Relaxed structures from a DFT study of an adlayer of CH3 on Rh(211)

They can include metastable forms and reference structures, such as a clean host or a free molecule. Learned potentials proposed many of the starting structures, and made any amorphous part.

A slab (C6H18Rh72), relaxed in rev-vdW-DF2 with the first 36 atoms held:
96
Lattice="10.4379 0 0 -2.0876 10.227 0 0 0 25" pbc="T T F"
Rh 9.394 0.852 6
Rh 7.307 2.557 6
Rh 5.219 4.261 6
Rh 3.131 5.966 6
Rh 1.044 7.67 6
Rh -1.044 9.375 6
Rh 3.479 0 6.778
Rh 1.392 1.704 6.778
Rh -0.696 3.409 6.778
Rh 7.654 5.114 6.778
Rh 5.567 6.818 6.778
Rh 3.479 8.523 6.778
Rh 5.915 0.852 7.556
Rh 3.827 2.557 7.556
Rh 1.74 4.261 7.556
Rh -0.348 5.966 7.556
Rh 8.002 7.67 7.556
Rh 5.915 9.375 7.556
Rh 0 0 8.334
Rh 8.35 1.704 8.334
Rh 6.263 3.409 8.334
Rh 4.175 5.114 8.334
Rh 2.088 6.818 8.334
Rh 0 8.523 8.334
Rh 2.436 0.852 9.112
Rh 0.348 2.557 9.112
Rh 8.698 4.261 9.112
Rh 6.611 5.966 9.112
Rh 4.523 7.67 9.112
Rh 2.436 9.375 9.112
Rh 6.959 0 9.89
Rh 4.871 1.704 9.89
Rh 2.783 3.409 9.89
Rh 0.696 5.114 9.89
Rh -1.392 6.818 9.89
Rh 6.959 8.523 9.89
Rh 9.389 0.842 10.649
Rh 7.305 2.551 10.65
Rh 5.214 4.251 10.649
Rh 3.13 5.96 10.65
Rh 1.039 7.66 10.649
Rh -1.046 9.369 10.65
Rh 1.375 1.68 11.423
Rh 9.731 3.39 11.419
Rh 7.638 5.089 11.422
Rh 5.555 6.799 11.419
Rh 3.462 8.498 11.422
Rh 1.38 10.208 11.419
Rh 5.903 0.839 12.189
Rh 3.816 2.568 12.192
Rh 1.728 4.248 12.189
Rh -0.359 5.977 12.193
Rh 7.991 7.657 12.189
Rh 5.903 9.386 12.192
Rh 8.354 1.706 13.006
Rh 6.258 3.397 13.015
Rh 4.179 5.115 13.005
Rh 2.083 6.806 13.015
Rh 0.004 8.524 13.005
Rh 8.346 10.215 13.015
Rh 2.447 0.845 13.692
Rh 8.71 4.254 13.692
Rh 4.535 7.663 13.692
Rh 0.312 2.498 13.825
Rh 6.574 5.907 13.824
Rh 2.399 9.316 13.824
Rh 2.804 3.398 14.448
Rh -1.373 6.807 14.448
Rh 4.891 10.216 14.448
Rh 4.894 1.656 14.457
Rh 0.718 5.066 14.457
Rh 6.981 8.474 14.457
H 9.712 1.072 15.813
C -0.125 1.993 15.803
H 5.529 4.487 15.812
C 6.133 5.405 15.802
H 1.353 7.896 15.812
C 1.96 8.812 15.802
C 6.103 1.291 16.134
C 1.928 4.703 16.133
C 8.19 8.11 16.133
H 6.886 0.46 16.312
H 0.823 1.839 16.34
H 9.745 2.818 16.258
H 2.712 3.873 16.312
H 7.081 5.247 16.34
H 5.569 6.234 16.258
H -1.469 7.276 16.313
H 2.907 8.65 16.339
H 1.398 9.641 16.259
H 6.614 2.23 16.39
H 2.438 5.643 16.388
H -1.734 9.048 16.39
H 5.314 1.034 16.861
H 1.14 4.446 16.861
H 7.399 7.857 16.86

A slab (C6H18Rh72), relaxed in rev-vdW-DF2 with the first 36 atoms held:
96
Lattice="10.4379 0 0 -2.0876 10.227 0 0 0 25" pbc="T T F"
Rh 9.394 0.852 6
Rh 7.307 2.557 6
Rh 5.219 4.261 6
Rh 3.131 5.966 6
Rh 1.044 7.67 6
Rh -1.044 9.375 6
Rh 3.479 0 6.778
Rh 1.392 1.704 6.778
Rh -0.696 3.409 6.778
Rh 7.654 5.114 6.778
Rh 5.567 6.818 6.778
Rh 3.479 8.523 6.778
Rh 5.915 0.852 7.556
Rh 3.827 2.557 7.556
Rh 1.74 4.261 7.556
Rh -0.348 5.966 7.556
Rh 8.002 7.67 7.556
Rh 5.915 9.375 7.556
Rh 0 0 8.334
Rh 8.35 1.704 8.334
Rh 6.263 3.409 8.334
Rh 4.175 5.114 8.334
Rh 2.088 6.818 8.334
Rh 0 8.523 8.334
Rh 2.436 0.852 9.112
Rh 0.348 2.557 9.112
Rh 8.698 4.261 9.112
Rh 6.611 5.966 9.112
Rh 4.523 7.67 9.112
Rh 2.436 9.375 9.112
Rh 6.959 0 9.89
Rh 4.871 1.704 9.89
Rh 2.783 3.409 9.89
Rh 0.696 5.114 9.89
Rh -1.392 6.818 9.89
Rh 6.959 8.523 9.89
Rh 9.388 0.845 10.65
Rh 7.303 2.553 10.65
Rh 5.211 4.251 10.649
Rh 1.038 7.661 10.649
Rh -1.047 9.37 10.649
Rh 3.129 5.961 10.651
Rh 1.375 1.683 11.421
Rh 9.727 3.388 11.422
Rh 7.639 5.094 11.419
Rh 5.553 6.799 11.421
Rh 3.462 8.5 11.424
Rh 1.378 10.209 11.418
Rh 5.909 0.834 12.19
Rh 3.822 2.553 12.218
Rh 1.727 4.252 12.19
Rh -0.359 5.978 12.192
Rh 7.987 7.659 12.189
Rh 5.922 9.383 12.171
Rh 8.344 1.696 13.017
Rh 6.267 3.41 13.004
Rh 4.178 5.118 13.005
Rh 2.081 6.809 13.017
Rh 0.001 8.524 13.005
Rh 8.344 10.217 13.017
Rh 2.429 0.84 13.689
Rh 8.704 4.258 13.692
Rh 4.536 7.681 13.698
Rh 0.306 2.502 13.823
Rh 6.571 5.911 13.825
Rh 2.393 9.321 13.825
Rh 4.876 1.699 14.446
Rh 2.787 3.405 14.447
Rh -1.384 6.814 14.447
Rh 0.708 5.075 14.456
Rh 6.973 8.486 14.455
Rh 4.841 10.225 14.455
H 9.717 1.075 15.814
C -0.124 1.997 15.802
H 5.581 4.449 15.81
C 6.142 5.394 15.802
H 1.161 8.065 15.815
C 1.968 8.81 15.804
C 6.331 1.112 16.134
C 1.915 4.714 16.134
C 8.185 8.117 16.134
H 5.359 1.702 16.321
H 0.826 1.845 16.338
H 9.745 2.821 16.261
H 2.702 3.889 16.31
H 7.092 5.279 16.347
H 5.537 6.196 16.252
H -1.486 7.277 16.322
H 2.878 8.389 16.259
H 1.657 9.719 16.341
H 7.149 1.802 16.387
H 2.42 5.657 16.386
H -1.734 9.052 16.392
H 6.249 0.28 16.855
H 1.129 4.454 16.864
H 7.385 7.873 16.854

A slab (C6H18Rh72), relaxed in rev-vdW-DF2 with the first 36 atoms held:
96
Lattice="10.4379 0 0 -2.0876 10.227 0 0 0 25" pbc="T T F"
Rh 9.394 0.852 6
Rh 7.307 2.557 6
Rh 5.219 4.261 6
Rh 3.131 5.966 6
Rh 1.044 7.67 6
Rh -1.044 9.375 6
Rh 3.479 0 6.778
Rh 1.392 1.704 6.778
Rh -0.696 3.409 6.778
Rh 7.654 5.114 6.778
Rh 5.567 6.818 6.778
Rh 3.479 8.523 6.778
Rh 5.915 0.852 7.556
Rh 3.827 2.557 7.556
Rh 1.74 4.261 7.556
Rh -0.348 5.966 7.556
Rh 8.002 7.67 7.556
Rh 5.915 9.375 7.556
Rh 0 0 8.334
Rh 8.35 1.704 8.334
Rh 6.263 3.409 8.334
Rh 4.175 5.114 8.334
Rh 2.088 6.818 8.334
Rh 0 8.523 8.334
Rh 2.436 0.852 9.112
Rh 0.348 2.557 9.112
Rh 8.698 4.261 9.112
Rh 6.611 5.966 9.112
Rh 4.523 7.67 9.112
Rh 2.436 9.375 9.112
Rh 6.959 0 9.89
Rh 4.871 1.704 9.89
Rh 2.783 3.409 9.89
Rh 0.696 5.114 9.89
Rh -1.392 6.818 9.89
Rh 6.959 8.523 9.89
Rh 9.389 0.843 10.649
Rh 7.304 2.552 10.649
Rh 5.213 4.254 10.649
Rh 3.128 5.962 10.65
Rh 1.036 7.66 10.649
Rh -1.046 9.37 10.651
Rh 1.374 1.682 11.424
Rh 9.728 3.39 11.418
Rh 7.637 5.092 11.421
Rh 5.551 6.796 11.422
Rh 3.464 8.503 11.419
Rh 1.377 10.208 11.421
Rh 5.9 0.84 12.189
Rh 3.834 2.564 12.171
Rh 1.734 4.243 12.19
Rh -0.353 5.961 12.218
Rh 7.989 7.66 12.19
Rh 5.904 9.386 12.191
Rh 8.352 1.706 13.004
Rh 6.256 3.399 13.016
Rh 4.169 5.104 13.017
Rh 2.092 6.819 13.004
Rh 0.002 8.527 13.005
Rh 8.345 10.217 13.016
Rh 2.449 0.862 13.698
Rh 8.692 4.248 13.689
Rh 4.529 7.667 13.692
Rh 0.306 2.502 13.824
Rh 6.569 5.909 13.823
Rh 2.396 9.319 13.825
Rh 0.7 5.107 14.446
Rh -1.388 6.814 14.447
Rh 4.88 10.223 14.447
Rh 4.885 1.667 14.455
Rh 2.754 3.406 14.455
Rh 6.969 8.482 14.457
H 9.508 1.243 15.813
C -0.118 1.984 15.802
H 5.532 4.485 15.813
C 6.137 5.402 15.802
H 1.433 7.842 15.813
C 1.965 8.804 15.802
C 6.098 1.3 16.134
C 2.149 4.516 16.135
C 8.173 8.119 16.135
H 1.332 9.591 16.239
H 6.863 0.459 16.324
H 0.791 1.557 16.254
H -0.423 2.893 16.343
H 1.174 5.1 16.324
H 7.087 5.243 16.335
H 5.575 6.231 16.26
H -1.472 7.298 16.309
H 6.617 2.234 16.392
H 2.964 5.207 16.393
H 2.913 8.722 16.357
H -1.765 9.064 16.392
H 5.295 1.057 16.852
H 2.069 3.68 16.852
H 7.387 7.852 16.862

A slab (C8H24Rh72), relaxed in rev-vdW-DF2 with the first 36 atoms held:
104
Lattice="10.4379 0 0 -2.0876 10.227 0 0 0 25" pbc="T T F"
Rh 9.394 0.852 6
Rh 7.307 2.557 6
Rh 5.219 4.261 6
Rh 3.131 5.966 6
Rh 1.044 7.67 6
Rh -1.044 9.375 6
Rh 3.479 0 6.778
Rh 1.392 1.704 6.778
Rh -0.696 3.409 6.778
Rh 7.654 5.114 6.778
Rh 5.567 6.818 6.778
Rh 3.479 8.523 6.778
Rh 5.915 0.852 7.556
Rh 3.827 2.557 7.556
Rh 1.74 4.261 7.556
Rh -0.348 5.966 7.556
Rh 8.002 7.67 7.556
Rh 5.915 9.375 7.556
Rh 0 0 8.334
Rh 8.35 1.704 8.334
Rh 6.263 3.409 8.334
Rh 4.175 5.114 8.334
Rh 2.088 6.818 8.334
Rh 0 8.523 8.334
Rh 2.436 0.852 9.112
Rh 0.348 2.557 9.112
Rh 8.698 4.261 9.112
Rh 6.611 5.966 9.112
Rh 4.523 7.67 9.112
Rh 2.436 9.375 9.112
Rh 6.959 0 9.89
Rh 4.871 1.704 9.89
Rh 2.783 3.409 9.89
Rh 0.696 5.114 9.89
Rh -1.392 6.818 9.89
Rh 6.959 8.523 9.89
Rh 5.215 4.252 10.647
Rh -1.048 9.366 10.647
Rh 9.39 0.854 10.653
Rh 7.311 2.548 10.651
Rh 3.127 5.967 10.653
Rh 1.048 7.662 10.651
Rh 1.369 1.692 11.423
Rh 9.725 3.383 11.448
Rh 7.654 5.088 11.422
Rh 5.544 6.805 11.423
Rh 3.463 8.496 11.448
Rh 1.391 10.201 11.422
Rh 5.909 0.843 12.204
Rh 3.827 2.556 12.177
Rh 1.735 4.273 12.185
Rh -0.353 5.957 12.204
Rh 8.002 7.669 12.177
Rh 5.91 9.387 12.185
Rh 8.337 1.683 13.034
Rh 6.273 3.406 12.994
Rh 4.167 5.107 13.004
Rh 2.074 6.797 13.034
Rh 0.01 8.52 12.995
Rh 8.342 10.221 13.005
Rh 2.425 0.817 13.675
Rh 6.6 5.931 13.675
Rh 0.366 2.518 13.822
Rh 8.667 4.239 13.831
Rh 4.541 7.631 13.821
Rh 2.404 9.353 13.831
Rh 4.884 1.709 14.428
Rh 2.812 3.356 14.438
Rh -1.379 6.822 14.428
Rh 6.987 8.469 14.438
Rh 0.67 5.061 14.477
Rh 4.845 10.175 14.477
C 0.329 1.774 15.786
H 7.054 3.515 15.818
C 8.039 4.003 15.814
C 4.504 6.885 15.784
H 0.789 8.638 15.821
C 1.778 9.118 15.816
H 9.78 1.313 15.916
H 3.518 6.421 15.913
H 1.111 1.014 15.961
H 5.288 6.128 15.96
C 3.951 2.929 16.161
C 8.117 8.031 16.165
H 4.787 2.165 16.331
H 8.783 3.372 16.316
H 7.97 4.977 16.324
H -1.482 7.271 16.331
H 2.517 8.478 16.313
H 1.72 10.091 16.328
C 7.263 0.332 16.473
H 0.471 2.612 16.482
H 4.378 3.891 16.483
C 1.001 5.447 16.473
H 4.643 7.723 16.481
H 8.537 8.992 16.497
H 7.41 1.408 16.637
H 1.151 6.524 16.634
H 3.149 2.588 16.838
H 1.885 4.892 16.819
H 7.313 7.68 16.834
H 6.061 10.005 16.819
H 0.102 5.094 17.002
H 4.277 10.202 17.002

A slab (C8H24Rh72), relaxed in rev-vdW-DF2 with the first 36 atoms held:
104
Lattice="10.4379 0 0 -2.0876 10.227 0 0 0 25" pbc="T T F"
Rh 9.394 0.852 6
Rh 7.307 2.557 6
Rh 5.219 4.261 6
Rh 3.131 5.966 6
Rh 1.044 7.67 6
Rh -1.044 9.375 6
Rh 3.479 0 6.778
Rh 1.392 1.704 6.778
Rh -0.696 3.409 6.778
Rh 7.654 5.114 6.778
Rh 5.567 6.818 6.778
Rh 3.479 8.523 6.778
Rh 5.915 0.852 7.556
Rh 3.827 2.557 7.556
Rh 1.74 4.261 7.556
Rh -0.348 5.966 7.556
Rh 8.002 7.67 7.556
Rh 5.915 9.375 7.556
Rh 0 0 8.334
Rh 8.35 1.704 8.334
Rh 6.263 3.409 8.334
Rh 4.175 5.114 8.334
Rh 2.088 6.818 8.334
Rh 0 8.523 8.334
Rh 2.436 0.852 9.112
Rh 0.348 2.557 9.112
Rh 8.698 4.261 9.112
Rh 6.611 5.966 9.112
Rh 4.523 7.67 9.112
Rh 2.436 9.375 9.112
Rh 6.959 0 9.89
Rh 4.871 1.704 9.89
Rh 2.783 3.409 9.89
Rh 0.696 5.114 9.89
Rh -1.392 6.818 9.89
Rh 6.959 8.523 9.89
Rh 5.216 4.252 10.647
Rh -1.047 9.366 10.647
Rh 9.39 0.854 10.653
Rh 7.311 2.548 10.651
Rh 3.128 5.967 10.653
Rh 1.048 7.661 10.651
Rh 1.369 1.692 11.423
Rh 9.726 3.382 11.448
Rh 7.654 5.088 11.422
Rh 5.544 6.805 11.423
Rh 3.463 8.496 11.448
Rh 1.391 10.201 11.422
Rh 5.91 0.843 12.204
Rh 3.828 2.556 12.176
Rh 1.735 4.273 12.185
Rh -0.353 5.956 12.204
Rh 8.003 7.669 12.176
Rh 5.91 9.387 12.185
Rh 8.337 1.683 13.034
Rh 6.273 3.406 12.995
Rh 4.167 5.107 13.004
Rh 2.075 6.796 13.034
Rh 0.011 8.52 12.995
Rh 8.342 10.22 13.004
Rh 2.425 0.817 13.675
Rh 6.6 5.93 13.675
Rh 0.367 2.518 13.821
Rh 8.668 4.239 13.832
Rh 4.542 7.631 13.821
Rh 2.405 9.352 13.832
Rh 4.885 1.709 14.428
Rh 2.812 3.356 14.438
Rh -1.378 6.822 14.428
Rh 6.988 8.469 14.438
Rh 0.671 5.061 14.477
Rh 4.846 10.175 14.477
C 0.337 1.768 15.783
H 7.041 3.557 15.825
C 8.047 4.001 15.817
C 4.513 6.881 15.783
H 0.778 8.671 15.825
C 1.784 9.114 15.817
H 9.79 1.302 15.914
H 3.528 6.414 15.914
H 1.123 1.011 15.957
H 5.298 6.124 15.957
C 3.947 2.923 16.163
C 8.123 8.037 16.163
H 4.785 2.162 16.331
H 8.765 3.328 16.301
H 8.028 4.969 16.341
H -1.477 7.276 16.331
H 2.503 8.441 16.301
H 1.767 10.082 16.341
C 7.265 0.331 16.473
H 0.476 2.605 16.481
H 4.37 3.885 16.49
C 1.002 5.445 16.473
H 4.651 7.718 16.481
H 8.546 8.999 16.489
H 7.384 1.411 16.64
H 1.122 6.524 16.64
H 3.144 2.577 16.836
H 1.904 4.914 16.812
H 7.32 7.691 16.836
H 6.079 10.027 16.812
H 0.116 5.063 17.004
H 4.291 10.176 17.004

A slab (C8H24Rh72), relaxed in rev-vdW-DF2 with the first 36 atoms held:
104
Lattice="10.4379 0 0 -2.0876 10.227 0 0 0 25" pbc="T T F"
Rh 9.394 0.852 6
Rh 7.307 2.557 6
Rh 5.219 4.261 6
Rh 3.131 5.966 6
Rh 1.044 7.67 6
Rh -1.044 9.375 6
Rh 3.479 0 6.778
Rh 1.392 1.704 6.778
Rh -0.696 3.409 6.778
Rh 7.654 5.114 6.778
Rh 5.567 6.818 6.778
Rh 3.479 8.523 6.778
Rh 5.915 0.852 7.556
Rh 3.827 2.557 7.556
Rh 1.74 4.261 7.556
Rh -0.348 5.966 7.556
Rh 8.002 7.67 7.556
Rh 5.915 9.375 7.556
Rh 0 0 8.334
Rh 8.35 1.704 8.334
Rh 6.263 3.409 8.334
Rh 4.175 5.114 8.334
Rh 2.088 6.818 8.334
Rh 0 8.523 8.334
Rh 2.436 0.852 9.112
Rh 0.348 2.557 9.112
Rh 8.698 4.261 9.112
Rh 6.611 5.966 9.112
Rh 4.523 7.67 9.112
Rh 2.436 9.375 9.112
Rh 6.959 0 9.89
Rh 4.871 1.704 9.89
Rh 2.783 3.409 9.89
Rh 0.696 5.114 9.89
Rh -1.392 6.818 9.89
Rh 6.959 8.523 9.89
Rh 5.214 4.253 10.646
Rh -1.048 9.366 10.647
Rh 9.389 0.854 10.652
Rh 7.311 2.552 10.651
Rh 3.124 5.966 10.653
Rh 1.047 7.663 10.652
Rh 1.366 1.691 11.422
Rh 9.724 3.386 11.444
Rh 7.649 5.086 11.425
Rh 5.545 6.81 11.419
Rh 1.39 10.204 11.425
Rh 3.458 8.496 11.451
Rh 5.931 0.844 12.183
Rh 3.831 2.552 12.177
Rh 1.74 4.252 12.205
Rh -0.355 5.96 12.207
Rh 8 7.67 12.177
Rh 5.905 9.388 12.181
Rh 8.336 1.683 13.034
Rh 6.264 3.395 13.006
Rh 4.176 5.118 12.992
Rh 2.074 6.797 13.034
Rh 0.009 8.521 12.994
Rh 8.34 10.222 13.004
Rh 2.417 0.823 13.678
Rh 6.595 5.934 13.675
Rh 0.352 2.518 13.816
Rh 8.667 4.242 13.826
Rh 4.538 7.633 13.823
Rh 2.404 9.367 13.834
Rh 4.823 1.709 14.44
Rh 2.801 3.416 14.425
Rh -1.393 6.828 14.426
Rh 6.977 8.477 14.436
Rh 0.661 5.072 14.483
Rh 4.836 10.181 14.474
C 0.376 1.769 15.776
H 7.113 3.454 15.818
C 8.073 3.985 15.816
C 4.511 6.857 15.775
H 0.725 8.784 15.823
C 1.785 9.076 15.815
H 1.161 1.008 15.938
H 9.829 1.309 15.931
H 3.536 6.367 15.893
H 5.309 6.115 15.952
C 4.194 2.783 16.149
C 8.098 8.038 16.168
H 2.405 8.271 16.227
H 3.202 3.313 16.347
H 8.842 3.386 16.318
H 7.963 4.956 16.322
H 8.916 7.261 16.343
H 4.982 3.494 16.436
H 1.92 9.994 16.405
C 7.228 0.356 16.469
H 0.535 2.606 16.471
C 0.915 5.506 16.481
H 4.624 7.693 16.48
H 8.532 8.994 16.499
H 7.268 1.44 16.644
H 0.927 6.592 16.643
H 4.149 1.929 16.848
H 1.862 5.075 16.837
H 7.281 7.706 16.832
H 6.08 10.117 16.803
H 0.067 5.042 17.01
H 4.285 10.133 16.998

A slab (C8H24Rh72), relaxed in rev-vdW-DF2 with the first 36 atoms held:
104
Lattice="10.4379 0 0 -2.0876 10.227 0 0 0 25" pbc="T T F"
Rh 9.394 0.852 6
Rh 7.307 2.557 6
Rh 5.219 4.261 6
Rh 3.131 5.966 6
Rh 1.044 7.67 6
Rh -1.044 9.375 6
Rh 3.479 0 6.778
Rh 1.392 1.704 6.778
Rh -0.696 3.409 6.778
Rh 7.654 5.114 6.778
Rh 5.567 6.818 6.778
Rh 3.479 8.523 6.778
Rh 5.915 0.852 7.556
Rh 3.827 2.557 7.556
Rh 1.74 4.261 7.556
Rh -0.348 5.966 7.556
Rh 8.002 7.67 7.556
Rh 5.915 9.375 7.556
Rh 0 0 8.334
Rh 8.35 1.704 8.334
Rh 6.263 3.409 8.334
Rh 4.175 5.114 8.334
Rh 2.088 6.818 8.334
Rh 0 8.523 8.334
Rh 2.436 0.852 9.112
Rh 0.348 2.557 9.112
Rh 8.698 4.261 9.112
Rh 6.611 5.966 9.112
Rh 4.523 7.67 9.112
Rh 2.436 9.375 9.112
Rh 6.959 0 9.89
Rh 4.871 1.704 9.89
Rh 2.783 3.409 9.89
Rh 0.696 5.114 9.89
Rh -1.392 6.818 9.89
Rh 6.959 8.523 9.89
Rh 5.214 4.253 10.647
Rh -1.048 9.366 10.647
Rh 9.389 0.854 10.651
Rh 7.311 2.552 10.651
Rh 3.124 5.966 10.654
Rh 1.047 7.663 10.652
Rh 1.366 1.691 11.422
Rh 9.724 3.386 11.444
Rh 7.649 5.086 11.425
Rh 5.545 6.81 11.419
Rh 1.39 10.204 11.425
Rh 3.458 8.496 11.451
Rh 5.931 0.844 12.183
Rh 3.831 2.552 12.177
Rh 1.739 4.252 12.205
Rh -0.355 5.959 12.208
Rh 8.001 7.67 12.177
Rh 5.905 9.388 12.18
Rh 8.336 1.683 13.034
Rh 6.264 3.395 13.007
Rh 4.176 5.118 12.992
Rh 2.073 6.796 13.034
Rh 0.01 8.52 12.995
Rh 8.34 10.221 13.004
Rh 2.417 0.822 13.678
Rh 6.595 5.934 13.675
Rh 0.352 2.519 13.814
Rh 8.667 4.241 13.826
Rh 4.537 7.632 13.824
Rh 2.406 9.367 13.833
Rh 4.82 1.707 14.441
Rh 2.801 3.417 14.425
Rh -1.393 6.828 14.426
Rh 6.976 8.477 14.436
Rh 0.66 5.074 14.484
Rh 4.838 10.181 14.473
C 0.389 1.768 15.774
H 7.08 3.51 15.819
C 8.071 3.982 15.815
C 4.503 6.862 15.778
C 1.795 9.069 15.816
H 1.182 1.015 15.936
H 9.848 1.297 15.927
H 3.544 6.337 15.881
H 0.7 8.98 15.859
H 5.324 6.148 15.97
H 2.262 8.135 16.148
C 4.166 2.75 16.159
C 8.098 8.046 16.167
H 3.186 3.31 16.344
H 8.807 3.328 16.298
H 8.025 4.949 16.339
H 8.911 7.265 16.345
H 2.129 9.902 16.449
C 7.254 0.368 16.462
H 0.539 2.606 16.469
H 4.966 3.434 16.477
C 0.889 5.492 16.489
H 4.573 7.704 16.48
H 8.537 9.001 16.493
H 7.223 1.452 16.64
H 0.819 6.574 16.67
H 4.077 1.885 16.84
H 1.869 5.13 16.836
H 7.279 7.723 16.833
H 6.142 10.194 16.775
H 0.08 4.958 17.011
H 4.356 10.086 17.008

A slab (C9H27Rh72), relaxed in rev-vdW-DF2 with the first 36 atoms held:
108
Lattice="10.4379 0 0 -2.0876 10.227 0 0 0 25" pbc="T T F"
Rh 9.394 0.852 6
Rh 7.307 2.557 6
Rh 5.219 4.261 6
Rh 3.131 5.966 6
Rh 1.044 7.67 6
Rh -1.044 9.375 6
Rh 3.479 0 6.778
Rh 1.392 1.704 6.778
Rh -0.696 3.409 6.778
Rh 7.654 5.114 6.778
Rh 5.567 6.818 6.778
Rh 3.479 8.523 6.778
Rh 5.915 0.852 7.556
Rh 3.827 2.557 7.556
Rh 1.74 4.261 7.556
Rh -0.348 5.966 7.556
Rh 8.002 7.67 7.556
Rh 5.915 9.375 7.556
Rh 0 0 8.334
Rh 8.35 1.704 8.334
Rh 6.263 3.409 8.334
Rh 4.175 5.114 8.334
Rh 2.088 6.818 8.334
Rh 0 8.523 8.334
Rh 2.436 0.852 9.112
Rh 0.348 2.557 9.112
Rh 8.698 4.261 9.112
Rh 6.611 5.966 9.112
Rh 4.523 7.67 9.112
Rh 2.436 9.375 9.112
Rh 6.959 0 9.89
Rh 4.871 1.704 9.89
Rh 2.783 3.409 9.89
Rh 0.696 5.114 9.89
Rh -1.392 6.818 9.89
Rh 6.959 8.523 9.89
Rh 7.302 2.55 10.646
Rh 5.213 4.256 10.647
Rh 3.134 5.967 10.648
Rh -1.059 9.367 10.649
Rh 9.392 0.856 10.652
Rh 1.036 7.656 10.65
Rh 1.367 1.689 11.447
Rh 9.728 3.384 11.439
Rh 7.654 5.102 11.418
Rh 3.465 8.5 11.445
Rh 1.374 10.208 11.405
Rh 5.555 6.799 11.452
Rh 5.923 0.85 12.182
Rh 3.818 2.566 12.181
Rh 1.729 4.269 12.19
Rh -0.344 5.957 12.191
Rh 7.997 7.679 12.191
Rh 5.921 9.372 12.192
Rh 8.342 1.692 13.017
Rh 6.258 3.406 12.977
Rh 4.148 5.11 13.013
Rh 2.072 6.802 13.02
Rh -0.017 8.506 12.99
Rh 8.331 10.215 13.022
Rh 2.409 0.834 13.724
Rh 6.593 5.95 13.743
Rh 2.415 9.355 13.72
Rh 0.328 2.536 13.825
Rh 8.671 4.277 13.785
Rh 4.497 7.659 13.823
Rh 4.867 1.704 14.392
Rh 6.928 0.002 14.457
Rh 2.79 3.384 14.45
Rh 0.677 5.066 14.508
Rh -1.338 6.874 14.45
Rh 6.923 8.491 14.501
C 3.587 0.142 15.574
C 7.562 4.679 15.562
H 6.526 5.141 15.598
H 2.496 0.213 15.797
H 10.049 0.859 15.758
C -0.007 1.887 15.785
H 2.985 6.642 15.75
C 3.919 7.216 15.782
H 1.775 9.311 15.795
H 7.399 3.638 15.882
C -0.561 7.778 16.138
H 9.694 2.562 16.239
H 4.721 6.622 16.242
H 0.529 7.686 16.171
H -0.866 8.829 16.179
H 4.106 0.769 16.323
C 6.946 0.867 16.336
H 4.862 3.354 16.284
C 3.783 3.588 16.26
H 8.171 5.219 16.3
H 0.935 1.928 16.352
H 6.459 1.851 16.43
H 3.776 8.145 16.35
H 3.657 4.647 16.526
H 8.005 0.971 16.614
C 0.78 4.961 16.575
C 6.843 8.444 16.57
H 1.217 4.016 16.911
H 1.381 5.807 16.941
H 7.123 7.433 16.9
H 5.835 8.679 16.922
H 6.435 0.15 17
H 3.25 2.94 16.975
H -0.25 5.041 16.952
H -1.018 7.216 16.968
H 7.564 9.18 16.956

A slab (C9H27Rh72), relaxed in rev-vdW-DF2 with the first 36 atoms held:
108
Lattice="10.4379 0 0 -2.0876 10.227 0 0 0 25" pbc="T T F"
Rh 9.394 0.852 6
Rh 7.307 2.557 6
Rh 5.219 4.261 6
Rh 3.131 5.966 6
Rh 1.044 7.67 6
Rh -1.044 9.375 6
Rh 3.479 0 6.778
Rh 1.392 1.704 6.778
Rh -0.696 3.409 6.778
Rh 7.654 5.114 6.778
Rh 5.567 6.818 6.778
Rh 3.479 8.523 6.778
Rh 5.915 0.852 7.556
Rh 3.827 2.557 7.556
Rh 1.74 4.261 7.556
Rh -0.348 5.966 7.556
Rh 8.002 7.67 7.556
Rh 5.915 9.375 7.556
Rh 0 0 8.334
Rh 8.35 1.704 8.334
Rh 6.263 3.409 8.334
Rh 4.175 5.114 8.334
Rh 2.088 6.818 8.334
Rh 0 8.523 8.334
Rh 2.436 0.852 9.112
Rh 0.348 2.557 9.112
Rh 8.698 4.261 9.112
Rh 6.611 5.966 9.112
Rh 4.523 7.67 9.112
Rh 2.436 9.375 9.112
Rh 6.959 0 9.89
Rh 4.871 1.704 9.89
Rh 2.783 3.409 9.89
Rh 0.696 5.114 9.89
Rh -1.392 6.818 9.89
Rh 6.959 8.523 9.89
Rh 7.301 2.547 10.647
Rh 5.211 4.257 10.649
Rh 3.129 5.973 10.642
Rh 1.04 7.66 10.645
Rh 9.39 0.852 10.656
Rh -1.059 9.364 10.65
Rh 9.725 3.379 11.445
Rh 7.649 5.096 11.42
Rh 5.549 6.806 11.429
Rh 3.47 8.511 11.437
Rh 1.372 10.209 11.415
Rh 1.37 1.685 11.45
Rh 5.907 0.859 12.191
Rh 3.814 2.569 12.187
Rh 1.737 4.245 12.198
Rh -0.336 5.94 12.204
Rh 8.005 7.676 12.187
Rh 5.912 9.374 12.197
Rh 8.332 1.69 13.023
Rh 6.258 3.42 12.98
Rh 4.16 5.121 13.007
Rh 2.088 6.824 12.988
Rh -0.016 8.502 12.997
Rh 8.327 10.204 13.018
Rh 2.411 0.827 13.728
Rh 6.603 5.974 13.692
Rh 2.408 9.391 13.738
Rh 0.324 2.484 13.817
Rh 8.642 4.257 13.813
Rh 4.496 7.671 13.815
Rh 4.906 1.758 14.426
Rh 0.676 5.071 14.425
Rh -1.353 6.8 14.447
Rh 6.928 0.015 14.481
Rh 6.93 8.46 14.499
Rh 2.783 3.462 14.565
C 1.438 10.11 15.567
H 2.429 0.028 15.724
H 9.805 0.819 15.675
C -0.008 1.718 15.734
H 2.92 6.709 15.717
C 8.006 4.13 15.804
C 3.903 7.192 15.76
H 5.402 2.916 15.882
H 1.628 9.059 15.865
H 7.769 3.072 15.969
C 4.35 3.341 16.009
H 7.114 4.749 16.002
H 4.583 4.411 16.122
H 0.951 1.469 16.209
H 4.652 6.505 16.18
C -0.45 7.323 16.235
H 4.066 0.541 16.268
H 9.918 2.501 16.307
C 1.756 4.308 16.255
H 0.702 4.76 16.311
H 0.64 7.19 16.259
H 3.851 8.102 16.37
H -0.7 8.376 16.414
C 7.015 0.521 16.491
H 8.818 4.45 16.473
C 6.966 8.186 16.554
H 6.61 1.512 16.73
H 8.067 0.483 16.801
H 1.617 3.389 16.842
H 2.42 5.008 16.776
H 7.264 7.163 16.82
H 3.938 2.929 16.942
H 5.961 8.389 16.934
H -0.928 6.683 16.994
H 7.688 8.908 16.967
H 4.342 9.982 17.024
